Relaxed crystal structures

CaEu3Se4 (Cmmm), relaxed in r2SCAN+rVV10:
{"group": "Cmmm", "cell": {"a": 8.544, "b": 12.088, "c": 4.271}, "sites": [["Ca", "2a", 0, 0, 0], ["Eu", "2b", 0.5, 0, 0], ["Eu", "4f", 0.25, 0.25, 0.5], ["Se", "4h", 0.2446, 0, 0.5], ["Se", "4i", 0, 0.2474, 0]]}

CaEuS2 (R-3m), relaxed in r2SCAN+rVV10:
{"group": "R-3m", "cell": {"a": 4.075, "c": 19.986}, "sites": [["Ca", "3a", 0, 0, 0], ["Eu", "3b", 0, 0, 0.5], ["S", "6c", 0, 0, 0.2525]]}

CaEu2H6 (P-62m), relaxed in r2SCAN+rVV10:
{"group": "P-62m", "cell": {"a": 6.036, "c": 3.555}, "sites": [["Ca", "1b", 0, 0, 0.5], ["Eu", "2c", "1/3", "2/3", 0], ["H", "3f", 0.2467, 0, 0], ["H", "3g", 0.5829, 0, 0.5]]}

CaEuH2Se (P3m1), relaxed in r2SCAN+rVV10:
{"group": "P3m1", "cell": {"a": 4.077, "c": 6.7}, "sites": [["Se", "1a", 0, 0, 0], ["Ca", "1b", "1/3", "2/3", 0.259], ["Eu", "1c", "2/3", "1/3", 0.7252], ["H", "1b", "1/3", "2/3", 0.6067], ["H", "1c", "2/3", "1/3", 0.3712]]}

CaEu2H6 (P-62m), relaxed in HSE06:
{"group": "P-62m", "cell": {"a": 6.13, "c": 3.605}, "sites": [["Ca", "1b", 0, 0, 0.5], ["Eu", "2c", "1/3", "2/3", 0], ["H", "3f", 0.2456, 0, 0], ["H", "3g", 0.5847, 0, 0.5]]}

CaEu2H6 (P-6), relaxed in r2SCAN+rVV10:
{"group": "P-6", "cell": {"a": 6.011, "c": 3.62}, "sites": [["Eu", "1b", 0, 0, 0.5], ["Eu", "1c", "1/3", "2/3", 0], ["Ca", "1e", "2/3", "1/3", 0], ["H", "3j", 0.2604, 0.0107, 0], ["H", "3k", 0.5803, 0.0018, 0.5]]}

CaEuO2 (R-3m), relaxed in r2SCAN+rVV10:
{"group": "R-3m", "cell": {"a": 3.46, "c": 17.132}, "sites": [["Ca", "3a", 0, 0, 0], ["Eu", "3b", 0, 0, 0.5], ["O", "6c", 0, 0, 0.254]]}

CaEu2H6 (P-62m), relaxed in r2SCAN+rVV10:
{"group": "P-62m", "cell": {"a": 6, "c": 7.263}, "sites": [["Ca", "2c", "1/3", "2/3", 0], ["Eu", "2d", "1/3", "2/3", 0.5], ["Eu", "2e", 0, 0, 0.2472], ["H", "3f", 0.2593, 0, 0], ["H", "3g", 0.249, 0, 0.5], ["H", "6i", 0.5791, 0, 0.2457]]}

CaEu2H6 (I4/mmm), relaxed in r2SCAN+rVV10:
{"group": "I4/mmm", "cell": {"a": 3.897, "c": 16.619}, "sites": [["Ca", "2a", 0, 0, 0], ["Eu", "4e", 0, 0, 0.335], ["H", "4d", 0, 0.5, 0.25], ["H", "8g", 0, 0.5, 0.0809]]}
